Relaxed structures: I4/mcm W5Si3(101) on R-3m Sr3P2O8(0001)

2 cells of W5Si3(101) on 4 of Sr3P2O8(0001), with [010] along [10-10]; the film is strained by −0.5% and −3.2% in the plane and +1.9% along its normal. The learned potential PET-MAD placed the film on the substrate, for up to three pairs of terminations. DFT then relaxed up to 6 Å on each side of the interface, with the rest of the substrate held and the rest of the film rigid, and the same atoms of each slab alone.

The interface (96 O, 24 P, 36 Si, 36 Sr and 60 W atoms), relaxed in r2SCAN+rVV10:
252
Lattice="0 9.2895 0 -10.7265 0 0 0 0 46.08" pbc="T T F"
Sr -8.043 4.644 6.755
Sr -2.68 4.644 6.755
Sr -10.725 9.288 6.755
Sr -5.362 9.288 6.755
O -8.056 0.104 7.118
O -2.692 0.104 7.118
O -9.292 2.281 7.127
O -6.789 2.265 7.13
O -3.929 2.281 7.127
O -1.425 2.265 7.13
O -5.374 4.748 7.118
O -0.011 4.748 7.118
O -9.47 6.91 7.13
O -6.611 6.926 7.127
O -4.107 6.91 7.13
O -1.247 6.926 7.127
P -8.045 1.547 7.662
P -2.682 1.547 7.662
P -5.364 6.192 7.662
P 0 6.192 7.662
Sr -10.725 3.102 9.068
Sr -5.361 3.102 9.068
O -8.046 4.639 9.063
O -2.683 4.639 9.063
Sr -8.043 7.747 9.068
Sr -2.68 7.747 9.068
O -5.365 9.284 9.063
O -0.002 9.284 9.063
O -8.048 1.536 9.203
O -2.684 1.536 9.203
O -5.366 6.18 9.203
O -0.003 6.18 9.203
P -8.045 4.644 10.596
P -2.682 4.644 10.596
P -5.364 9.289 10.596
P 0 9.289 10.596
O -10.725 1.458 11.103
O -5.362 1.458 11.103
O -9.309 3.918 11.106
O -6.785 3.913 11.107
O -3.946 3.918 11.106
O -1.422 3.913 11.107
O -8.043 6.102 11.103
O -2.68 6.102 11.103
O -9.466 8.558 11.107
O -6.628 8.563 11.106
O -4.103 8.558 11.107
O -1.264 8.563 11.106
Sr -8.045 1.548 11.63
Sr -2.682 1.548 11.63
Sr -5.363 6.193 11.63
Sr 0 6.193 11.63
Sr -5.363 3.096 13.182
Sr 0 3.096 13.182
Sr -8.045 7.741 13.182
Sr -2.682 7.741 13.182
O -9.469 0.726 13.721
O -6.621 0.726 13.721
O -4.105 0.726 13.721
O -1.258 0.726 13.721
O -8.045 3.192 13.721
O -2.682 3.192 13.721
O -9.303 5.371 13.721
O -6.787 5.371 13.721
O -3.939 5.371 13.721
O -1.424 5.371 13.721
O -5.363 7.837 13.721
O 0 7.837 13.721
P -5.363 0 14.248
P 0 0 14.248
P -8.045 4.645 14.248
P -2.682 4.645 14.248
O -5.363 3.096 15.616
O 0 3.096 15.616
O -8.045 7.741 15.616
O -2.682 7.741 15.616
Sr -8.045 1.548 15.696
Sr -2.682 1.548 15.696
Sr -5.363 6.193 15.696
Sr 0 6.193 15.696
O -5.363 0 15.777
O 0 0 15.777
O -8.045 4.645 15.777
O -2.682 4.645 15.777
P -5.363 3.096 17.145
P 0 3.096 17.145
P -8.045 7.741 17.145
P -2.682 7.741 17.145
O -9.469 2.37 17.671
O -6.621 2.37 17.671
O -4.105 2.37 17.671
O -1.258 2.37 17.671
O -5.363 4.549 17.671
O 0 4.549 17.671
O -9.303 7.015 17.671
O -6.787 7.015 17.671
O -3.939 7.015 17.671
O -1.424 7.015 17.671
O -8.045 9.194 17.671
O -2.682 9.194 17.671
Sr -5.363 0 18.21
Sr 0 0 18.21
Sr -8.045 4.645 18.21
Sr -2.682 4.645 18.21
Sr -8.045 1.548 19.763
Sr -2.682 1.548 19.763
Sr -5.363 6.193 19.763
Sr 0 6.193 19.763
O -10.665 1.619 20.227
O -4.115 3.852 20.206
O -3.932 8.504 20.205
O -5.357 1.663 20.329
O -9.425 3.823 20.298
O -6.646 3.81 20.308
O -8.088 6.261 20.273
O -2.689 6.31 20.286
O -9.336 8.459 20.305
O -1.395 8.461 20.306
O -1.208 3.799 20.389
O -6.826 8.459 20.354
P -10.659 3.049 20.823
P -5.348 3.132 20.808
P -8.088 7.704 20.83
P -2.695 7.774 20.784
O -2.637 1.653 22.11
O -5.386 6.308 22.136
Sr -2.816 4.666 22.242
Sr -5.281 0.001 22.265
O -10.492 2.888 22.338
O -5.27 3.251 22.33
O -2.778 7.85 22.306
Sr -10.723 0.062 22.361
Sr -7.986 4.601 22.388
O -8.192 7.618 22.352
O -0.638 5.79 22.598
O -7.413 1.291 22.665
P -2.663 1.662 23.649
P -5.37 6.303 23.678
P -0.125 6.141 23.991
P -7.905 1.522 24.095
O -1.456 0.873 24.191
O -3.963 1.006 24.152
O -2.579 3.11 24.17
O -6.577 5.507 24.211
O -4.072 5.644 24.183
O -0.02 7.644 24.191
O -5.453 7.745 24.215
O -9.219 0.782 24.338
O -9.526 5.428 24.267
O -8.012 3.015 24.416
Sr -10.667 2.959 24.743
Sr -8.136 7.572 24.742
Sr -2.817 7.956 24.68
Sr -5.148 3.33 24.777
O -6.833 0.937 25.139
O -1.165 5.608 25.105
W -1.275 5.632 27.136
W -6.658 0.951 27.157
Si -4.141 0.484 27.56
Si -0.597 0.509 27.608
Si -2.569 3.478 27.571
W -7.74 3.364 27.694
Si -9.562 5.083 27.665
Si -5.969 5.16 27.672
Si -7.912 8.146 27.748
W -2.367 8.035 27.796
W -5.413 7.639 27.941
W -0.118 2.971 28.009
W -4.948 2.783 28.172
W -10.325 7.44 28.191
W -8.998 0.978 28.631
W -3.621 5.614 28.613
W -2.471 1.486 29.293
W -7.846 6.11 29.298
Si -6.957 2.005 29.73
Si -1.605 6.646 29.766
W -8.948 3.619 29.955
W -1.194 4.258 29.995
W -3.614 8.274 29.981
W -6.546 8.896 29.994
Si -3.586 3.571 30.086
Si -8.956 8.214 30.106
W -6.047 4.274 30.242
W -0.686 8.926 30.256
Si -5.563 6.648 30.402
Si -0.204 2.01 30.45
W -4.797 1.46 30.908
W -10.161 6.102 30.926
W -8.877 1 31.549
W -3.524 5.648 31.545
Si -2.706 0.472 31.892
Si -8.057 5.118 31.874
W -2.254 2.857 32.196
W -7.621 7.505 32.202
W -10.051 3.562 32.277
Si -4.702 3.552 32.309
Si -10.069 8.196 32.315
W -4.704 8.198 32.276
W -7.173 2.861 32.418
W -1.816 7.504 32.42
Si -6.673 0.472 32.692
Si -1.31 5.117 32.692
W -0.547 0.986 33.089
W -5.91 5.631 33.089
W -4.599 1.48 33.767
W -9.963 6.125 33.767
Si -9.199 1.995 34.167
Si -3.836 6.64 34.167
W -3.363 4.244 34.419
W -8.727 8.889 34.419
Si -5.823 3.555 34.517
Si -0.459 8.199 34.517
W -0.461 3.555 34.563
W -8.269 4.255 34.634
W -5.824 8.2 34.563
W -2.906 8.9 34.634
Si -2.447 1.998 34.955
Si -7.81 6.642 34.955
W -7.012 1.461 35.327
W -1.649 6.105 35.327
W -0.358 1 35.925
W -5.722 5.645 35.925
Si -4.943 0.477 36.402
Si -10.306 5.122 36.402
W -4.474 2.863 36.575
W -9.837 7.507 36.575
Si -6.953 3.58 36.7
Si -1.59 8.225 36.7
W -9.358 2.881 36.873
W -1.548 3.507 36.863
W -3.995 7.526 36.873
W -6.912 8.152 36.863
Si -8.877 0.494 36.999
Si -3.514 5.138 36.999
W -2.746 1.016 37.572
W -8.109 5.66 37.572
W -6.844 1.573 38.214
W -1.481 6.218 38.214
W -5.564 4.32 38.609
W -0.2 8.964 38.609
W -10.462 4.114 38.906
W -5.099 8.759 38.906
W -2.803 3.795 39.032
W -8.167 8.44 39.032
Si -4.551 1.99 39.192
Si -1.055 1.997 39.221
Si -9.915 6.635 39.192
Si -6.418 6.641 39.221
Si -7.962 3.716 39.275
Si -2.599 8.36 39.275
W -9.272 1.591 39.371
W -3.908 6.236 39.371

The strained slab of I4/mcm W5Si3(101) alone (36 Si and 60 W atoms), relaxed in r2SCAN+rVV10:
96
Lattice="0 9.2895 0 -10.7265 0 0 0 0 25.6" pbc="T T F"
W -6.593 0.887 6.847
W -1.23 5.532 6.847
Si -4.102 0.46 6.929
Si -2.513 3.402 6.928
Si -9.466 5.104 6.929
Si -7.876 8.046 6.928
Si -0.587 0.471 6.965
Si -5.95 5.116 6.965
W -7.697 3.326 7.101
W -2.334 7.971 7.101
W -0.007 2.959 7.308
W -5.37 7.604 7.308
W -4.89 2.809 7.553
W -10.253 7.454 7.553
W -9.017 0.888 7.989
W -3.653 5.533 7.989
W -2.413 1.434 8.684
W -7.776 6.079 8.684
Si -6.942 1.973 9.137
Si -1.578 6.618 9.137
W -8.916 3.589 9.317
W -3.552 8.234 9.317
W -1.134 4.22 9.359
W -6.497 8.864 9.359
Si -3.531 3.509 9.487
Si -8.894 8.154 9.487
W -6.003 4.231 9.615
W -0.639 8.876 9.615
Si -0.152 1.975 9.77
Si -5.515 6.62 9.77
W -4.766 1.409 10.293
W -10.129 6.054 10.293
W -8.833 0.967 10.893
W -3.469 5.612 10.893
Si -2.654 0.431 11.248
Si -8.017 5.075 11.248
W -2.204 2.814 11.589
W -10.013 3.508 11.646
W -7.568 7.459 11.589
W -4.649 8.152 11.646
Si -4.658 3.514 11.684
Si -10.021 8.159 11.684
W -7.135 2.825 11.801
W -1.772 7.47 11.801
Si -6.625 0.431 12.062
Si -1.261 5.076 12.062
W -0.499 0.946 12.459
W -5.862 5.591 12.459
W -4.551 1.44 13.137
W -9.915 6.084 13.137
Si -9.151 1.955 13.537
Si -3.788 6.6 13.537
W -3.315 4.203 13.79
W -8.678 8.848 13.79
Si -5.774 3.514 13.887
W -0.413 3.514 13.933
W -5.776 8.159 13.933
Si -0.411 8.159 13.887
W -8.221 4.215 14.004
W -2.858 8.86 14.004
Si -2.399 1.957 14.325
Si -7.762 6.602 14.325
W -6.964 1.42 14.697
W -1.6 6.065 14.697
W -0.31 0.96 15.295
W -5.673 5.605 15.295
Si -4.895 0.437 15.772
Si -10.258 5.081 15.772
W -4.426 2.822 15.945
W -9.789 7.467 15.945
Si -6.905 3.54 16.07
Si -1.542 8.184 16.07
W -9.31 2.841 16.243
W -1.5 3.467 16.233
W -3.947 7.485 16.243
W -6.863 8.111 16.233
Si -8.829 0.453 16.369
Si -3.466 5.098 16.369
W -2.698 0.975 16.942
W -8.061 5.62 16.942
W -6.796 1.533 17.584
W -1.433 6.178 17.584
W -5.515 4.279 17.979
W -0.152 8.924 17.979
W -10.414 4.074 18.276
W -5.051 8.718 18.276
W -2.755 3.755 18.402
W -8.118 8.4 18.402
Si -4.503 1.95 18.562
Si -1.006 1.956 18.591
Si -7.914 3.675 18.645
Si -9.866 6.595 18.562
Si -6.37 6.601 18.591
Si -2.551 8.32 18.645
W -9.223 1.551 18.741
W -3.86 6.195 18.741

The interface (96 O, 24 P, 36 Si, 36 Sr and 60 W atoms), relaxed in r2SCAN+rVV10:
252
Lattice="0 9.2895 0 -10.7265 0 0 0 0 46.08" pbc="T T F"
Sr -8.043 4.644 6.766
Sr -2.68 4.644 6.766
Sr -10.725 9.288 6.766
Sr -5.362 9.288 6.766
O -8.056 0.104 7.128
O -2.692 0.104 7.128
O -9.292 2.281 7.137
O -6.789 2.265 7.14
O -3.929 2.281 7.137
O -1.425 2.265 7.14
O -5.374 4.748 7.128
O -0.011 4.748 7.128
O -9.47 6.91 7.14
O -6.611 6.926 7.137
O -4.107 6.91 7.14
O -1.247 6.926 7.137
P -8.045 1.547 7.672
P -2.682 1.547 7.672
P -5.364 6.192 7.672
P 0 6.192 7.672
Sr -10.725 3.102 9.079
Sr -5.361 3.102 9.079
O -8.046 4.639 9.073
O -2.683 4.639 9.073
Sr -8.043 7.747 9.079
Sr -2.68 7.747 9.079
O -5.365 9.284 9.073
O -0.002 9.284 9.073
O -8.048 1.536 9.213
O -2.684 1.536 9.213
O -5.366 6.18 9.213
O -0.003 6.18 9.213
P -8.045 4.644 10.606
P -2.682 4.644 10.606
P -5.364 9.289 10.606
P 0 9.289 10.606
O -10.725 1.458 11.113
O -5.362 1.458 11.113
O -9.309 3.918 11.117
O -6.785 3.913 11.117
O -3.946 3.918 11.117
O -1.422 3.913 11.117
O -8.043 6.102 11.113
O -2.68 6.102 11.113
O -9.466 8.558 11.117
O -6.628 8.563 11.117
O -4.103 8.558 11.117
O -1.264 8.563 11.117
Sr -8.045 1.548 11.64
Sr -2.682 1.548 11.64
Sr -5.363 6.193 11.64
Sr 0 6.193 11.64
Sr -5.363 3.096 13.193
Sr 0 3.096 13.193
Sr -8.045 7.741 13.193
Sr -2.682 7.741 13.193
O -9.469 0.726 13.732
O -6.621 0.726 13.732
O -4.105 0.726 13.732
O -1.258 0.726 13.732
O -8.045 3.192 13.732
O -2.682 3.192 13.732
O -9.303 5.371 13.732
O -6.787 5.371 13.732
O -3.939 5.371 13.732
O -1.424 5.371 13.732
O -5.363 7.837 13.732
O 0 7.837 13.732
P -5.363 0 14.258
P 0 0 14.258
P -8.045 4.645 14.258
P -2.682 4.645 14.258
O -5.363 3.096 15.626
O 0 3.096 15.626
O -8.045 7.741 15.626
O -2.682 7.741 15.626
Sr -8.045 1.548 15.706
Sr -2.682 1.548 15.706
Sr -5.363 6.193 15.706
Sr 0 6.193 15.706
O -5.363 0 15.787
O 0 0 15.787
O -8.045 4.645 15.787
O -2.682 4.645 15.787
P -5.363 3.096 17.155
P 0 3.096 17.155
P -8.045 7.741 17.155
P -2.682 7.741 17.155
O -9.469 2.37 17.681
O -6.621 2.37 17.681
O -4.105 2.37 17.681
O -1.258 2.37 17.681
O -5.363 4.549 17.681
O 0 4.549 17.681
O -9.303 7.015 17.681
O -6.787 7.015 17.681
O -3.939 7.015 17.681
O -1.424 7.015 17.681
O -8.045 9.194 17.681
O -2.682 9.194 17.681
Sr -5.363 0 18.221
Sr 0 0 18.221
Sr -8.045 4.645 18.221
Sr -2.682 4.645 18.221
Sr -8.045 1.548 19.773
Sr -2.682 1.548 19.773
Sr -5.363 6.193 19.773
Sr 0 6.193 19.773
O -0.037 1.649 20.215
O -5.42 1.654 20.208
O -7.98 6.294 20.21
O -2.639 6.293 20.234
O -1.415 8.503 20.249
O -4.114 3.813 20.348
O -6.636 3.87 20.284
O -1.257 3.861 20.276
O -6.773 8.511 20.29
O -9.45 3.779 20.394
O -9.291 8.435 20.395
O -3.946 8.432 20.357
P -5.403 3.086 20.796
P -0.033 3.08 20.816
P -7.992 7.717 20.821
P -2.642 7.734 20.802
Sr -0.051 0.146 22.25
O -3.054 1.313 22.209
O -10.358 5.91 22.197
Sr -5.377 0.133 22.306
O -0.185 2.947 22.33
O -5.507 2.967 22.311
Sr -7.995 4.843 22.338
Sr -2.671 4.779 22.287
O -7.839 7.56 22.333
O -2.499 7.656 22.318
O -8.495 1.198 22.45
O -4.901 5.961 22.477
P -2.836 1.576 23.702
P -10.622 6.206 23.673
P -8.091 1.611 23.877
P -5.209 6.319 23.948
O -8.059 3.122 24.044
O -2.821 3.06 24.036
O -10.571 7.707 23.963
O -1.223 5.592 24.128
O -1.53 0.9 24.152
O -6.743 0.971 24.223
O -5.262 7.822 24.181
O -6.539 5.656 24.333
O -4.012 0.903 24.503
O -9.522 5.51 24.562
Sr -0.301 2.989 24.741
Sr -5.565 3.338 24.687
Sr -2.335 7.827 24.732
Sr -7.908 7.856 24.775
O -9.142 1.047 24.93
O -4.058 5.732 24.879
W -4.646 0.601 26.521
W -10.112 5.427 26.665
W -3.73 5.6 27.048
W -8.974 1.06 27.113
Si -2.664 1.772 27.447
Si -6.577 1.755 27.563
Si -8.058 6.38 27.616
Si -4.858 7.757 27.625
Si -10.164 3.189 27.677
W -4.583 3.277 27.726
W -10.027 7.931 27.683
Si -1.377 6.442 27.763
W -7.719 3.896 27.902
W -2.426 8.629 27.929
W -1.813 4.054 28.057
W -7.186 8.713 28.099
W -0.548 1.114 28.611
W -5.915 5.728 28.663
W -4.719 0.682 29.259
W -10.045 5.334 29.324
Si -9.209 0.103 29.69
Si -3.857 4.718 29.723
W -8.773 2.51 29.919
W -3.415 7.119 29.894
W -5.862 3.109 29.956
Si -0.484 3.192 30.026
Si -5.835 7.842 30.032
W -0.471 7.795 29.968
W -2.925 2.466 30.186
W -8.292 7.13 30.213
Si -2.466 0.084 30.431
Si -7.821 4.738 30.446
W -7.058 0.625 30.878
W -1.689 5.268 30.853
W -0.391 1.089 31.516
W -5.753 5.733 31.525
Si -4.956 1.616 31.872
Si -10.328 6.267 31.89
W -4.494 8.5 32.132
W -9.874 3.861 32.153
W -6.939 3.176 32.27
Si -1.579 3.179 32.271
Si -6.942 7.824 32.271
W -1.576 7.821 32.27
W -4.028 3.867 32.397
W -9.392 8.512 32.397
Si -8.92 1.618 32.649
Si -3.557 6.263 32.649
W -2.794 1.104 33.046
W -8.158 5.748 33.046
W -6.847 0.61 33.724
W -1.484 5.255 33.724
Si -0.72 0.095 34.124
Si -6.084 4.739 34.124
W -0.245 2.491 34.392
W -5.609 7.136 34.392
W -8.061 3.176 34.492
Si -2.699 3.174 34.488
Si -8.062 7.819 34.488
W -2.698 7.821 34.492
W -5.15 2.49 34.611
W -10.513 7.135 34.611
Si -4.665 0.111 34.855
Si -10.029 4.755 34.855
W -9.25 0.621 35.281
W -3.887 5.266 35.281
W -2.592 1.103 35.95
W -7.955 5.748 35.95
Si -7.165 1.619 36.34
Si -1.802 6.264 36.34
W -1.36 3.888 36.547
W -6.723 8.533 36.547
W -9.185 3.24 36.723
Si -3.856 3.16 36.691
Si -9.22 7.805 36.691
W -3.821 7.884 36.723
W -6.256 3.868 36.814
W -0.892 8.512 36.814
Si -0.388 1.602 37.106
Si -5.751 6.246 37.106
W -4.995 1.091 37.593
W -10.359 5.736 37.593
W -8.975 0.585 38.09
W -3.612 5.229 38.09
W -2.392 2.593 38.571
W -7.755 7.238 38.571
Si -2.876 0.149 38.666
Si -8.239 4.794 38.666
W -7.33 2.493 38.837
W -1.966 7.138 38.837
W -10.284 3.123 38.914
W -4.921 7.768 38.914
Si -4.913 3.251 39.07
Si -10.277 7.896 39.07
Si -6.752 0.127 39.305
Si -1.388 4.772 39.305

The strained slab of I4/mcm W5Si3(101) alone (36 Si and 60 W atoms), relaxed in r2SCAN+rVV10:
96
Lattice="0 9.2895 0 -10.7265 0 0 0 0 25.6" pbc="T T F"
W -4.602 0.724 6.486
W -9.966 5.369 6.486
Si -2.472 1.838 6.975
Si -7.836 6.483 6.975
W -8.914 1.121 7.108
W -3.55 5.766 7.109
Si -6.573 1.882 7.337
Si -10.237 3.13 7.258
Si -1.209 6.527 7.337
Si -4.873 7.776 7.259
W -4.468 3.28 7.471
W -9.831 7.925 7.471
W -7.798 3.986 7.632
W -2.434 8.631 7.632
W -1.749 4.098 7.849
W -7.112 8.742 7.85
W -0.548 1.135 8.418
W -5.912 5.78 8.419
W -4.686 0.725 9.005
W -10.049 5.369 9.005
Si -9.196 0.138 9.484
Si -3.833 4.783 9.484
W -8.762 2.547 9.679
W -5.817 3.172 9.693
W -3.399 7.191 9.679
W -0.454 7.817 9.693
Si -0.45 3.239 9.795
Si -5.814 7.884 9.796
W -2.897 2.535 9.956
W -8.26 7.18 9.956
Si -2.432 0.136 10.157
Si -7.795 4.781 10.157
W -7.033 0.681 10.634
W -1.67 5.326 10.634
W -0.37 1.127 11.282
W -5.734 5.772 11.282
Si -4.928 1.671 11.617
Si -10.291 6.316 11.617
W -9.843 3.914 11.907
W -4.479 8.559 11.907
W -6.917 3.219 12.024
Si -1.557 3.222 12.024
Si -6.92 7.867 12.024
W -1.554 7.864 12.024
W -4.006 3.91 12.15
W -9.37 8.555 12.15
Si -8.898 1.662 12.403
Si -3.535 6.306 12.403
W -2.772 1.147 12.8
W -8.136 5.792 12.8
W -6.825 0.653 13.478
W -1.462 5.298 13.478
Si -0.698 0.138 13.877
Si -6.062 4.783 13.877
W -0.223 2.535 14.146
W -5.587 7.179 14.146
W -8.039 3.22 14.245
Si -2.677 3.218 14.242
Si -8.04 7.862 14.242
W -2.676 7.864 14.245
W -5.128 2.534 14.364
W -10.491 7.178 14.364
Si -4.643 0.154 14.609
Si -10.007 4.799 14.609
W -9.228 0.664 15.034
W -3.865 5.309 15.034
W -2.57 1.146 15.704
W -7.933 5.791 15.704
Si -7.143 1.663 16.094
Si -1.78 6.307 16.094
W -1.338 3.931 16.3
W -6.701 8.576 16.3
Si -3.834 3.204 16.444
Si -9.198 7.849 16.444
W -9.163 3.283 16.476
W -3.799 7.928 16.476
W -6.234 3.911 16.567
W -0.87 8.556 16.567
Si -0.366 1.645 16.86
Si -5.729 6.29 16.86
W -4.973 1.135 17.347
W -10.337 5.779 17.347
W -8.953 0.628 17.844
W -3.59 5.273 17.844
W -2.37 2.637 18.325
W -7.733 7.282 18.325
Si -2.854 0.193 18.419
Si -8.217 4.838 18.419
W -7.308 2.537 18.591
W -1.944 7.181 18.591
W -10.262 3.167 18.668
W -4.899 7.811 18.668
Si -4.891 3.295 18.824
Si -10.254 7.939 18.824
Si -6.729 0.171 19.059
Si -1.366 4.815 19.059

The interface (96 O, 24 P, 36 Si, 36 Sr and 60 W atoms), relaxed in r2SCAN+rVV10:
252
Lattice="0 9.2895 0 -10.7265 0 0 0 0 46.08" pbc="T T F"
Sr -8.043 4.644 6.705
Sr -2.68 4.644 6.705
Sr -10.725 9.288 6.705
Sr -5.362 9.288 6.705
O -8.056 0.104 7.067
O -2.692 0.104 7.067
O -9.292 2.281 7.076
O -6.789 2.265 7.079
O -3.929 2.281 7.076
O -1.425 2.265 7.079
O -5.374 4.748 7.067
O -0.011 4.748 7.067
O -9.47 6.91 7.079
O -6.611 6.926 7.076
O -4.107 6.91 7.079
O -1.247 6.926 7.076
P -8.045 1.547 7.611
P -2.682 1.547 7.611
P -5.364 6.192 7.611
P 0 6.192 7.611
Sr -10.725 3.102 9.018
Sr -5.361 3.102 9.018
O -8.046 4.639 9.012
O -2.683 4.639 9.012
Sr -8.043 7.747 9.018
Sr -2.68 7.747 9.018
O -5.365 9.284 9.012
O -0.002 9.284 9.012
O -8.048 1.536 9.153
O -2.684 1.536 9.153
O -5.366 6.18 9.153
O -0.003 6.18 9.153
P -8.045 4.644 10.545
P -2.682 4.644 10.545
P -5.364 9.289 10.545
P 0 9.289 10.545
O -10.725 1.458 11.052
O -5.362 1.458 11.052
O -9.309 3.918 11.056
O -6.785 3.913 11.056
O -3.946 3.918 11.056
O -1.422 3.913 11.056
O -8.043 6.102 11.052
O -2.68 6.102 11.052
O -9.466 8.558 11.056
O -6.628 8.563 11.056
O -4.103 8.558 11.056
O -1.264 8.563 11.056
Sr -8.045 1.548 11.579
Sr -2.682 1.548 11.579
Sr -5.363 6.193 11.579
Sr 0 6.193 11.579
Sr -5.363 3.096 13.132
Sr 0 3.096 13.132
Sr -8.045 7.741 13.132
Sr -2.682 7.741 13.132
O -9.469 0.726 13.671
O -6.621 0.726 13.671
O -4.105 0.726 13.671
O -1.258 0.726 13.671
O -8.045 3.192 13.671
O -2.682 3.192 13.671
O -9.303 5.371 13.671
O -6.787 5.371 13.671
O -3.939 5.371 13.671
O -1.424 5.371 13.671
O -5.363 7.837 13.671
O 0 7.837 13.671
P -5.363 0 14.197
P 0 0 14.197
P -8.045 4.645 14.197
P -2.682 4.645 14.197
Sr -8.045 1.548 15.646
Sr -2.682 1.548 15.646
O -5.363 3.096 15.565
O 0 3.096 15.565
Sr -5.363 6.193 15.646
Sr 0 6.193 15.646
O -8.045 7.741 15.565
O -2.682 7.741 15.565
O -5.363 0 15.726
O 0 0 15.726
O -8.045 4.645 15.726
O -2.682 4.645 15.726
P -5.363 3.096 17.094
P 0 3.096 17.094
P -8.045 7.741 17.094
P -2.682 7.741 17.094
O -9.469 2.37 17.62
O -6.621 2.37 17.62
O -4.105 2.37 17.62
O -1.258 2.37 17.62
O -5.363 4.549 17.62
O 0 4.549 17.62
O -9.303 7.015 17.62
O -6.787 7.015 17.62
O -3.939 7.015 17.62
O -1.424 7.015 17.62
O -8.045 9.194 17.62
O -2.682 9.194 17.62
Sr -5.363 0 18.16
Sr 0 0 18.16
Sr -8.045 4.645 18.16
Sr -2.682 4.645 18.16
Sr -8.045 1.548 19.712
Sr -2.682 1.548 19.712
Sr -5.363 6.193 19.712
Sr 0 6.193 19.712
O -5.293 1.661 20.148
O -2.672 6.27 20.087
O -0.021 1.629 20.156
O -4.07 3.858 20.25
O -8.133 6.33 20.154
O -1.415 8.463 20.232
O -6.613 3.811 20.308
O -1.266 3.819 20.268
O -9.344 8.528 20.262
O -6.812 8.482 20.315
O -3.926 8.468 20.345
O -9.48 3.807 20.364
P -2.654 7.678 20.722
P -0.029 3.043 20.786
P -5.319 3.096 20.754
P -8.099 7.759 20.774
O -5.7 6.103 22.005
O -7.646 1.327 22.177
O -2.535 7.436 22.22
Sr -0.104 0.123 22.305
Sr -5.356 0.282 22.275
O -0.137 2.847 22.296
O -5.211 2.944 22.27
Sr -2.551 4.752 22.299
Sr -8.1 4.948 22.263
O -8.207 7.614 22.293
O -0.044 5.695 22.634
O -2.59 0.965 22.723
P -5.514 6.29 23.511
P -7.978 1.649 23.642
O -8.097 3.156 23.869
O -4.207 5.595 23.934
O -5.431 7.779 23.895
O -9.285 0.951 24.027
P -2.626 1.6 24.131
O -2.744 3.111 24.103
P -0.09 6.271 24.064
O -0.035 7.78 24.096
O -6.692 5.643 24.25
Sr -2.994 7.709 24.504
O -6.835 1.112 24.578
Sr -10.494 3.133 24.729
Sr -5.311 3.371 24.654
O -3.902 0.995 24.835
O -9.58 5.67 24.838
O -1.364 5.749 24.794
Sr -8.072 7.944 24.77
O -1.359 1.181 24.928
Si -7.702 3.638 26.922
Si -9.351 0.59 26.986
W -4.093 0.619 26.985
W -6.937 1.299 26.979
Si -4.03 5.21 27.037
W -9.256 5.566 26.969
W -1.617 5.926 27.09
W -1.111 1.221 27.232
Si -2.191 8.302 27.16
Si -6.156 8.312 27.404
Si -0.935 3.639 27.512
W -6.661 5.884 27.463
W -10.615 7.899 27.948
W -5.384 3.263 28.009
Si -3.084 2.312 28.41
W -4.088 7.382 28.502
W -9.476 2.766 28.565
Si -8.62 6.882 28.982
W -8.153 0.01 29.25
W -10.602 5.27 29.193
Si -10.572 0.681 29.313
W -5.154 0.712 29.26
W -2.809 4.627 29.301
Si -5.199 5.321 29.365
W -2.345 0.087 29.487
W -7.689 4.604 29.503
Si -7.204 2.226 29.602
Si -1.843 6.924 29.623
W -1.178 2.737 30.065
W -6.442 7.436 30.084
W -5.189 3.227 30.817
W -10.536 7.891 30.783
Si -9.745 3.761 31.119
Si -4.337 8.416 31.11
W -9.248 1.395 31.426
W -6.328 0.682 31.525
W -0.965 5.342 31.515
W -3.885 6.047 31.451
Si -0.981 0.704 31.564
Si -6.339 5.356 31.565
W -8.803 6.023 31.642
W -3.461 1.376 31.695
Si -2.955 3.773 31.916
Si -8.333 8.421 31.941
W -7.546 3.27 32.325
W -2.183 7.915 32.325
W -0.872 2.776 33.004
W -6.236 7.421 33.004
Si -5.472 2.261 33.403
Si -0.109 6.905 33.403
W -10.363 0.013 33.656
W -5 4.657 33.656
W -7.451 0.704 33.781
Si -2.085 0.698 33.783
Si -7.448 5.343 33.783
W -2.087 5.348 33.781
W -4.533 0.015 33.905
W -9.896 4.66 33.905
Si -9.418 2.261 34.135
Si -4.054 6.906 34.135
W -3.288 2.781 34.541
W -8.651 7.425 34.541
W -7.355 3.259 35.209
W -1.992 7.904 35.209
Si -1.211 3.777 35.613
Si -6.574 8.422 35.613
W -0.729 1.394 35.836
W -6.093 6.039 35.836
W -8.58 0.716 36.042
Si -3.206 0.7 35.979
Si -8.57 5.344 35.979
W -3.217 5.361 36.042
W -5.637 1.355 36.167
W -0.274 6 36.167
Si -5.168 3.769 36.314
Si -10.532 8.414 36.314
W -9.736 3.249 36.767
W -4.373 7.893 36.767
W -3.054 2.79 37.401
W -8.418 7.434 37.401
W -7.205 4.561 37.913
W -1.842 9.205 37.913
Si -7.675 2.115 38.017
Si -2.312 6.76 38.017
W -1.205 4.555 38.209
W -6.568 9.2 38.209
W -9.778 0.667 38.303
W -4.415 5.311 38.303
Si -4.174 0.788 38.448
Si -9.537 5.433 38.448
W -5.415 2.889 38.73
W -0.051 7.534 38.73
Si -1.082 2.106 38.847
Si -6.445 6.75 38.847
W -9.617 3.159 39.272
W -4.253 7.803 39.272
